Relaxed structures: Aea2 Si2CN4(100) on F-43m CuI(110)

3 cells of Si2CN4(100) on 4 of CuI(110), with [01-1] along [1-1-2]; the film is strained by +1.1% and −0.8% in the plane and +0.2% along its normal. The learned potential PET-MAD placed the film on the substrate, for up to three pairs of terminations. DFT then relaxed up to 6 Å on each side of the interface, with the rest of the substrate held and the rest of the film rigid, and the same atoms of each slab alone.

The interface (21 C, 36 Cu, 36 I, 84 N and 42 Si atoms), relaxed in r2SCAN+rVV10:
219
Lattice="4.2321 5.9851 0 -12.6964 5.9851 0 0 0 50.4" pbc="T T F"
I -2.132 1.431 6.742
I -10.597 7.417 6.742
I -6.365 7.417 6.742
I -2.132 7.417 6.742
Cu -0.018 0.667 7.933
Cu -8.482 6.653 7.933
Cu -4.25 6.653 7.933
Cu -0.018 6.653 7.933
Cu -2.094 2.717 8.925
Cu -10.559 8.703 8.925
Cu -6.327 8.703 8.925
Cu -2.095 8.703 8.925
I -8.451 4.346 9.056
I -4.219 4.346 9.056
I 0.013 4.346 9.056
I -8.451 10.332 9.056
Cu -8.458 5.941 11.058
Cu -4.226 5.941 11.058
Cu 0.006 5.941 11.058
Cu -8.458 11.926 11.058
I -2.112 1.448 11.18
I -10.576 7.434 11.18
I -6.344 7.434 11.18
I -2.112 7.434 11.18
Cu -6.348 2.993 13.254
Cu -2.116 2.993 13.254
Cu 2.116 2.993 13.254
I -8.464 4.489 13.254
I -4.232 4.489 13.254
I 0 4.489 13.254
Cu -6.348 8.978 13.254
I -8.464 10.474 13.254
Cu 0 0 15.37
I -2.116 1.496 15.37
Cu -8.464 5.985 15.37
Cu -4.232 5.985 15.37
Cu 0 5.985 15.37
I -10.58 7.481 15.37
I -6.348 7.481 15.37
I -2.116 7.481 15.37
Cu -6.348 2.993 17.486
Cu -2.116 2.993 17.486
Cu 2.116 2.993 17.486
I -8.464 4.489 17.486
I -4.232 4.489 17.486
I 0 4.489 17.486
Cu -6.348 8.978 17.486
I -8.464 10.474 17.486
I -2.094 7.359 19.445
I -2.136 1.376 19.54
I -6.349 7.475 19.546
Cu -8.488 6.009 19.589
I -10.605 7.497 19.627
Cu -0.006 5.813 19.742
Cu -8.445 11.907 19.668
Cu -4.242 5.964 19.757
Cu -2.164 3.177 21.32
Cu -2.486 8.759 21.525
Cu 2.094 3.042 21.731
I -4.398 4.312 21.692
Cu -6.037 8.788 21.714
I -8.454 4.634 21.782
I -8.373 10.376 21.762
I -0.05 4.416 21.897
Cu -4.277 6.856 22.292
Cu -0.097 0.4 23.329
I -2.191 7.421 23.597
I -2.361 1.366 23.728
I -10.443 7.336 23.834
I -6.235 7.515 23.875
Cu -8.159 5.754 24.133
Cu 1.614 5.287 25.019
N 1.616 3.776 26.132
N -8.279 5.52 26.065
N -8.371 8.968 26.135
Si -9.981 8.507 26.197
N -0.924 7.739 26.37
C -7.51 9.79 26.39
Si -7.024 4.572 26.521
N -5.449 5.029 26.453
C -4.508 5.808 26.526
N -3.554 6.518 26.591
N -6.621 10.56 26.611
N -0.75 2.467 26.729
Si 0.163 6.593 26.702
C -1.667 1.77 27.051
Si -9.591 5.606 27.131
Si 0.348 3.668 27.238
Si -2.355 7.611 27.196
N 1.685 6.967 27.347
N -10.255 7.22 27.328
N -3.142 9.164 27.416
N -0.427 5.17 27.463
N -9.021 5.08 28.711
N 0.936 3.121 28.773
N -2.043 7.022 28.82
Si -11.119 7.514 28.839
Si -4.114 9.466 28.848
Si -1.323 5.457 28.926
N -12.342 6.345 29.003
N -5.333 8.298 28.954
N -2.467 4.226 29.1
C -6.278 7.643 29.321
C -3.48 3.634 29.386
C 3.638 5.704 29.394
N -4.457 2.992 29.658
N -7.195 6.937 29.659
N 2.722 5.019 29.775
Si 1.213 4.269 30.026
Si -8.703 6.216 29.991
Si -1.693 8.204 30.01
N -9.982 7.366 30.137
N -0.115 5.371 30.165
N -2.985 9.352 30.155
N 1.294 3.382 31.507
N -8.581 5.377 31.507
N -1.528 7.372 31.507
Si -7.308 4.221 31.659
Si -0.255 6.216 31.659
Si -10.13 8.211 31.659
N -5.758 4.81 32.01
N 1.295 6.805 32.01
N -8.58 8.8 32.01
C -2.101 1.671 32.187
C -4.922 5.662 32.187
C -7.744 9.652 32.187
N -1.215 2.462 32.349
N -4.036 6.452 32.349
N -6.858 10.442 32.349
Si 0.066 3.488 32.726
Si -9.809 5.483 32.726
Si -2.755 7.478 32.726
N -0.605 5.063 32.889
N -10.48 7.058 32.889
N -3.426 9.053 32.889
N 0.798 3.067 34.226
N -9.077 5.062 34.226
N -2.023 7.057 34.226
Si -1.346 5.485 34.384
Si -11.221 7.48 34.384
Si -4.168 9.475 34.384
N 0.192 0.469 34.762
N -2.63 4.459 34.762
N -5.451 8.449 34.762
C -3.517 3.668 34.931
C 3.537 5.663 34.931
C -6.338 7.658 34.931
N -4.355 2.818 35.106
N 2.699 4.813 35.106
N -7.176 6.808 35.106
Si 1.15 4.222 35.454
Si -8.725 6.217 35.454
Si -1.672 8.212 35.454
N -7.175 3.385 35.603
N -0.121 5.38 35.603
N -9.996 7.375 35.603
N 1.294 3.382 36.965
N -8.581 5.377 36.965
N -1.528 7.372 36.965
Si -7.308 4.221 37.116
Si -0.255 6.216 37.116
Si -10.13 8.211 37.116
N -5.758 4.81 37.467
N 1.295 6.805 37.467
N -8.58 8.8 37.467
C -2.101 1.671 37.645
C -4.922 5.662 37.645
C -7.744 9.652 37.645
N -1.215 2.462 37.807
N -4.036 6.452 37.807
N -6.858 10.442 37.807
Si 0.066 3.488 38.183
Si -9.809 5.483 38.183
Si -2.755 7.478 38.183
N -0.605 5.063 38.347
N -10.48 7.058 38.347
N -3.426 9.053 38.347
N 0.807 3.062 39.68
N -9.068 5.057 39.68
N -2.015 7.052 39.68
Si -1.374 5.455 39.835
Si -11.249 7.45 39.835
Si -4.196 9.445 39.835
N 0.197 0.347 40.153
N -2.625 4.338 40.153
N -5.446 8.328 40.153
C -3.56 3.656 40.481
C 3.494 5.651 40.481
C -6.381 7.646 40.481
N -4.457 2.927 40.827
N 2.596 4.922 40.827
N -7.279 6.918 40.827
Si 1.076 4.19 40.97
Si -8.799 6.185 40.97
Si -1.745 8.18 40.97
N -0.188 5.361 41.081
N -10.063 7.356 41.081
N -3.009 9.351 41.081
N 1.009 3.193 42.413
N -8.866 5.188 42.413
N -1.813 7.183 42.413
Si -7.656 3.97 42.69
Si -0.603 5.965 42.69
Si -10.478 7.96 42.69
Si -0.487 3.309 43.215
Si -10.363 5.304 43.215
Si -3.309 7.299 43.215
C -2.394 1.364 43.293
N -1.266 1.841 43.327
N -6.267 4.805 43.267
C -5.215 5.354 43.293
N -4.087 5.831 43.327
N 0.787 6.8 43.267
N -9.088 8.795 43.267
C -8.037 9.344 43.293
N -6.908 9.821 43.327
N -1.098 4.722 43.678
N -10.973 6.717 43.678
N -3.92 8.712 43.678

The strained slab of Aea2 Si2CN4(100) alone (21 C, 84 N and 42 Si atoms), relaxed in r2SCAN+rVV10:
147
Lattice="4.2321 5.9851 0 -12.6964 5.9851 0 0 0 30.72" pbc="T T F"
N 1.768 3.719 6.604
N -8.108 5.713 6.604
N -1.054 7.708 6.604
C -1.673 1.827 6.95
N -5.338 4.931 6.895
C -4.495 5.817 6.949
N 1.716 6.927 6.896
N -8.159 8.921 6.895
C -7.316 9.807 6.949
N -0.802 2.64 6.982
Si -6.967 4.672 7.042
N -3.625 6.629 6.982
Si 0.086 6.668 7.043
Si -9.788 8.662 7.042
N -6.446 10.62 6.982
Si 0.432 3.67 7.591
Si -9.444 5.664 7.591
Si -2.39 7.659 7.591
N -0.303 5.227 7.866
N -10.178 7.222 7.866
N -3.124 9.217 7.866
N 0.847 3.07 9.198
N -9.028 5.065 9.198
N -1.975 7.06 9.198
Si -1.282 5.481 9.3
Si -11.157 7.476 9.3
Si -4.104 9.471 9.3
N -2.482 4.287 9.41
N -12.357 6.282 9.41
N -5.303 8.277 9.41
C -3.454 3.663 9.767
C 3.6 5.659 9.767
C -6.275 7.654 9.767
N -4.396 2.99 10.103
N 2.658 4.985 10.103
N -7.217 6.98 10.103
Si 1.166 4.227 10.434
Si -8.709 6.222 10.434
Si -1.656 8.217 10.434
N -0.135 5.359 10.592
N -10.01 7.354 10.592
N -2.956 9.349 10.592
N 1.298 3.382 11.939
N -8.576 5.377 11.939
N -1.523 7.372 11.939
Si -7.304 4.221 12.09
Si -0.25 6.216 12.09
Si -10.125 8.211 12.09
N -5.754 4.81 12.441
N 1.3 6.805 12.441
N -8.575 8.8 12.441
C -2.096 1.671 12.618
C -4.917 5.661 12.618
C -7.739 9.652 12.618
N -1.21 2.462 12.781
N -4.032 6.452 12.781
N -6.853 10.442 12.781
Si 0.071 3.488 13.157
Si -9.804 5.483 13.157
Si -2.75 7.478 13.157
N -0.6 5.062 13.321
N -10.475 7.058 13.321
N -3.421 9.053 13.321
N 0.803 3.067 14.657
N -9.072 5.062 14.657
N -2.019 7.057 14.657
Si -1.342 5.485 14.816
Si -11.216 7.48 14.816
Si -4.163 9.475 14.816
N 0.197 0.469 15.194
N -2.625 4.459 15.194
N -5.446 8.449 15.194
C -3.512 3.668 15.363
C 3.542 5.663 15.363
C -6.333 7.658 15.363
N -4.35 2.818 15.538
N 2.703 4.813 15.538
N -7.172 6.808 15.538
Si 1.154 4.221 15.885
Si -8.721 6.216 15.885
Si -1.667 8.212 15.885
N -7.17 3.385 16.035
N -0.117 5.38 16.035
N -9.991 7.375 16.035
N 1.298 3.382 17.396
N -8.576 5.377 17.396
N -1.523 7.372 17.396
Si -7.304 4.221 17.548
Si -0.25 6.216 17.548
Si -10.125 8.211 17.548
N -5.754 4.81 17.899
N 1.3 6.805 17.899
N -8.575 8.8 17.899
C -2.096 1.671 18.076
C -4.917 5.661 18.076
C -7.739 9.652 18.076
N -1.21 2.462 18.238
N -4.032 6.452 18.238
N -6.853 10.442 18.238
Si 0.071 3.488 18.614
Si -9.804 5.483 18.614
Si -2.75 7.478 18.614
N -0.6 5.062 18.778
N -10.475 7.058 18.778
N -3.421 9.053 18.778
N 0.811 3.062 20.111
N -9.064 5.057 20.111
N -2.01 7.052 20.111
Si -1.37 5.455 20.266
Si -11.245 7.45 20.266
Si -4.191 9.445 20.266
N 0.201 0.347 20.584
N -2.62 4.338 20.584
N -5.441 8.328 20.584
C -3.555 3.656 20.912
C 3.498 5.651 20.912
C -6.377 7.646 20.912
N -4.452 2.927 21.258
N 2.601 4.922 21.258
N -7.274 6.917 21.258
Si 1.081 4.19 21.401
Si -8.794 6.185 21.401
Si -1.74 8.18 21.401
N -0.183 5.361 21.512
N -10.058 7.356 21.512
N -3.004 9.351 21.512
N 1.014 3.193 22.844
N -8.861 5.188 22.844
N -1.808 7.183 22.844
Si -7.652 3.97 23.121
Si -0.598 5.965 23.121
Si -10.473 7.96 23.121
Si -0.483 3.309 23.647
Si -10.358 5.304 23.647
Si -3.304 7.299 23.647
C -2.389 1.363 23.724
N -6.262 4.805 23.698
C -5.211 5.354 23.724
N 0.791 6.8 23.698
N -9.084 8.795 23.698
C -8.032 9.344 23.724
N -1.261 1.841 23.759
N -4.082 5.831 23.759
N -6.904 9.821 23.759
N -1.093 4.722 24.109
N -10.968 6.717 24.109
N -3.915 8.712 24.109
